Relaxed structures: Im-3m Li(100) on Fm-3m Ni(100)

1 cell of Li(100) on 2 of Ni(100), with [010] along [001]; the film is strained by −0.1% and −0.1% in the plane and +0.4% along its normal. The learned potential PET-MAD placed the film on the substrate, for up to three pairs of terminations. DFT then relaxed up to 6 Å on each side of the interface, with the rest of the substrate held and the rest of the film rigid, and the same atoms of each slab alone.

The interface (Li7Ni14), relaxed in r2SCAN+rVV10:
21
Lattice="2.4529 2.4529 0 -2.4529 2.4529 0 0 0 34.56" pbc="T T F"
Ni 0 0 6.71
Ni 0 2.453 6.71
Ni -1.226 1.226 8.445
Ni 1.226 1.226 8.445
Ni 0 0 10.179
Ni 0 2.453 10.179
Ni -1.226 1.226 11.914
Ni 1.226 1.226 11.914
Ni -2.451 2.452 13.645
Ni 0.002 2.452 13.646
Ni -1.222 1.224 15.377
Ni -1.222 3.678 15.377
Ni -2.446 2.451 17.081
Ni 0.006 2.451 17.059
Li -1.211 1.212 18.924
Li -1.218 3.686 18.923
Li -2.285 2.401 21.271
Li 0.179 2.398 22.753
Li -2.276 2.401 24.443
Li 0.176 2.406 26.126
Li -2.281 2.408 27.982

The strained slab of Im-3m Li(100) alone (Li7), relaxed in r2SCAN+rVV10:
7
Lattice="2.4529 2.4529 0 -2.4529 2.4529 0 0 0 24" pbc="T T F"
Li -2.266 2.404 6.77
Li 0.19 2.402 8.626
Li -2.261 2.397 10.31
Li 0.194 2.395 12.001
Li -2.262 2.397 13.691
Li 0.19 2.402 15.374
Li -2.266 2.404 17.23
